Relaxed surfaces of K2GdBr5 (Pnma)

Miller indices refer to the conventional cell with roughly a = 13.2 Å, b = 9.0 Å, c = 8.3 Å. A slab's termination, or an adsorbate's site, needn't be the most stable one. Unless it was free, the lattice is the bulk crystal's, which may come from another functional.

A (011) slab (40 Br, 8 Gd and 16 K atoms, net moment 56 μB), relaxed in r2SCAN:
64
Lattice="12.3781 0 0 0 13.3127 0 0 0 27.2134" pbc="T T F"
K 11.314 9.08 7.946
K 5.125 10.889 7.946
Br 4.67 7.494 8.145
Br 10.859 12.475 8.145
Br 7.998 9.268 8.309
Br 1.809 10.701 8.309
Br 3.445 0.626 9.103
Br 9.634 6.03 9.103
Br 6.891 0.08 9.394
Br 0.702 6.576 9.394
Br 0.355 2.469 9.638
Br 6.545 4.188 9.638
Gd 6.925 6.988 9.703
Gd 0.736 12.981 9.703
K 9.376 2.225 9.914
K 3.187 4.431 9.914
K 2.58 8.807 10.957
K 8.769 11.162 10.957
Br 11.673 9.467 11.179
Br 5.484 10.502 11.179
Gd 11.153 6.667 11.54
Gd 4.964 13.302 11.54
Br 4.973 6.763 11.787
Br 11.162 13.206 11.787
Br 8.443 7.835 11.988
Br 2.253 12.134 11.988
Br 3.837 2.399 12.571
Br 10.026 4.258 12.571
Br 7.444 0.915 12.795
Br 1.255 5.742 12.795
K 0.419 2.397 13.089
K 6.608 4.259 13.089
K 5.77 9.054 14.125
K 11.959 10.915 14.125
Br 11.123 7.571 14.418
Br 4.934 12.398 14.418
Br 2.352 9.055 14.642
Br 8.541 10.914 14.642
Br 10.125 1.179 15.226
Br 3.936 5.478 15.226
Br 1.216 0.106 15.427
Br 7.405 6.55 15.427
Gd 7.414 0.01 15.674
Gd 1.225 6.646 15.674
Br 6.894 2.811 16.034
Br 0.705 3.845 16.034
K 3.609 2.151 16.256
K 9.798 4.506 16.256
K 9.191 8.881 17.299
K 3.002 11.088 17.299
Gd 11.642 0.332 17.51
Gd 5.453 6.324 17.51
Br 5.834 9.125 17.575
Br 12.023 10.844 17.575
Br 11.676 6.737 17.819
Br 5.487 13.232 17.819
Br 2.744 7.282 18.111
Br 8.933 12.687 18.111
Br 10.569 2.611 18.904
Br 4.38 4.045 18.904
Br 1.519 0.837 19.068
Br 7.708 5.819 19.068
K 7.253 2.424 19.267
K 1.064 4.233 19.267

A (110) slab (40 Br, 8 Gd and 16 K atoms, net moment 56 μB), relaxed in r2SCAN:
64
Lattice="8.4228 0 0 0 16.109 0 0 0 30.13" pbc="T T F"
Br 1.176 4.599 7.829
Br 1.197 8.937 7.899
Br 3.191 0.773 8.128
Br 3.088 12.852 8.216
Br 7.076 15.02 8.226
K 4.412 3.73 8.722
K 8.336 11.911 8.79
Gd 4.584 14.857 9.438
Br 3.716 6.76 9.535
Gd 0.872 6.745 9.579
K 0.44 1.849 9.802
K 3.747 10.039 9.968
Br 7.072 8.599 10.426
Br 7.375 4.841 10.736
Br 5.723 12.67 10.963
Br 5.69 0.843 11.183
Br 2.91 3.462 11.607
Br 2.666 14.992 11.626
Br 1.06 11.337 11.847
Br 1.493 7.457 12.305
K 4.775 6.12 12.53
K 7.852 14.294 12.768
Br 4.864 9.439 13.071
Gd 7.783 9.391 13.124
Gd 3.553 1.202 13.248
Br 0.627 1.217 13.254
K 0.482 4.468 13.754
K 3.741 12.445 13.759
Br 5.629 3.115 14.171
Br 5.174 15.38 14.61
Br 7.089 7.097 14.703
Br 7.007 11.634 14.84
Br 1.415 9.583 15.29
Br 1.334 14.119 15.427
Br 3.249 5.837 15.52
Br 2.794 1.993 15.959
K 7.94 0.639 16.376
K 4.682 8.771 16.371
Gd 4.87 3.905 16.882
Br 7.796 3.89 16.876
Gd 0.64 11.826 17.006
Br 3.558 11.778 17.059
K 0.57 6.922 17.362
K 3.648 15.096 17.6
Br 6.93 13.76 17.825
Br 7.363 9.879 18.283
Br 5.513 1.646 18.523
Br 5.757 6.225 18.504
Br 2.733 4.265 18.947
Br 2.7 8.547 19.167
Br 1.048 0.266 19.394
Br 1.351 12.618 19.704
K 4.676 11.178 20.162
K 7.983 3.258 20.328
Br 4.707 14.456 20.595
Gd 7.551 14.471 20.551
Gd 3.839 6.359 20.692
K 0.087 9.306 21.34
K 4.011 1.377 21.408
Br 1.347 6.196 21.904
Br 5.335 8.364 21.914
Br 5.232 4.335 22.002
Br 7.226 12.279 22.231
Br 7.247 0.508 22.301

A (210) slab (40 Br, 8 Gd and 16 K atoms, net moment 56 μB), relaxed in r2SCAN:
64
Lattice="8.4228 0 0 0 22.5017 0 0 0 27.5155" pbc="T T F"
Br 0.953 3.431 7.763
Br 3.258 14.682 7.763
Br 5.496 1.738 8.569
Br 7.139 12.989 8.569
K 3.594 4.507 9.278
Br 3.094 10.987 9.301
K 0.618 15.758 9.278
Br 1.117 22.238 9.301
Gd 8.03 2.068 9.7
Gd 4.604 13.319 9.7
K 8.305 10.268 10.067
K 4.329 21.519 10.067
Br 1.304 7.203 10.155
Br 2.907 18.454 10.155
Br 6.894 4.566 10.75
Br 5.74 15.817 10.75
Br 1.588 2.989 11.67
Br 2.624 14.24 11.67
Br 6.941 0.535 11.926
K 3.68 9.01 11.925
Br 5.694 11.786 11.926
K 0.531 20.261 11.925
Gd 0.646 5.721 12.466
Br 3.586 5.739 12.516
Br 0.625 16.99 12.516
Gd 3.566 16.972 12.466
Br 7.034 7.858 12.686
Br 5.601 19.109 12.686
K 4.807 2.705 13.081
Br 0.97 10.867 13.087
K 7.827 13.956 13.081
Br 3.241 22.118 13.087
K 0.596 1.233 14.435
Br 7.453 4.321 14.428
K 3.615 12.484 14.435
Br 5.182 15.572 14.428
Br 1.389 7.331 14.829
Br 2.822 18.581 14.829
Br 4.837 9.45 15
Gd 7.777 9.467 15.05
Gd 4.857 20.718 15.05
Br 7.798 20.701 15
Br 2.729 3.403 15.589
K 4.743 6.179 15.59
Br 1.482 14.654 15.589
K 7.891 17.43 15.59
Br 5.799 0.949 15.846
Br 6.835 12.2 15.846
Br 1.528 10.623 16.766
Br 2.683 21.873 16.766
K 0.118 4.921 17.448
Br 7.119 7.986 17.361
K 4.093 16.172 17.448
Br 5.516 19.237 17.361
Gd 3.818 1.87 17.815
Gd 0.393 13.121 17.815
Br 5.329 4.202 18.214
K 4.829 10.682 18.237
Br 7.306 15.453 18.214
K 7.805 21.933 18.237
Br 1.284 2.2 18.946
Br 2.927 13.451 18.946
Br 5.165 0.507 19.753
Br 7.469 11.757 19.753

A (010) slab (40 Br, 8 Gd and 16 K atoms, net moment 56 μB), relaxed in r2SCAN:
64
Lattice="8.4228 0 0 0 13.3127 0 0 0 33.5976" pbc="T T F"
Br 1.077 6.218 7.725
Br 3.134 12.874 7.725
K 0.9 2.838 7.956
K 3.311 9.494 7.956
Br 7.222 0.548 9.078
Br 5.412 7.204 9.078
Gd 4.632 0.154 9.986
Gd 8.003 6.81 9.986
Br 3.285 2.654 10.098
Br 0.926 9.31 10.098
Br 7.28 4.1 10.19
Br 5.354 10.757 10.19
Br 1.667 5.902 11.847
Br 2.544 12.558 11.847
K 0.546 2.165 12.164
K 3.666 8.822 12.164
K 4.868 4.508 12.309
K 7.766 11.164 12.309
Br 5.722 0.821 12.632
Br 6.912 7.477 12.632
Br 2.955 2.728 14.447
Br 1.256 9.384 14.447
Br 7.541 4.189 14.495
Gd 0.671 6.592 14.531
Br 5.093 10.845 14.495
Gd 3.54 13.249 14.531
Br 3.6 6.575 14.643
Br 0.612 13.231 14.643
Br 5.622 0.958 16.367
Br 7.012 7.614 16.367
K 4.819 4.323 16.718
K 7.815 10.98 16.718
K 0.608 2.333 16.879
K 3.603 8.989 16.879
Br 1.411 5.698 17.231
Br 2.801 12.355 17.231
Br 7.811 0.081 18.954
Br 4.823 6.738 18.954
Gd 4.883 0.064 19.066
Br 3.33 2.468 19.102
Gd 7.752 6.72 19.066
Br 0.882 9.124 19.102
Br 7.167 3.929 19.151
Br 5.468 10.585 19.151
Br 1.511 5.835 20.965
Br 2.7 12.491 20.965
K 0.656 2.148 21.288
K 3.555 8.805 21.288
K 4.757 4.491 21.434
K 7.877 11.147 21.434
Br 5.879 0.754 21.751
Br 6.756 7.411 21.751
Br 3.069 2.556 23.407
Br 1.143 9.212 23.407
Br 7.496 4.002 23.499
Br 5.138 10.658 23.499
Gd 0.42 6.502 23.612
Gd 3.791 13.159 23.612
Br 3.011 6.108 24.52
Br 1.201 12.765 24.52
K 5.112 3.818 25.641
K 7.522 10.475 25.641
Br 5.289 0.439 25.872
Br 7.346 7.095 25.872
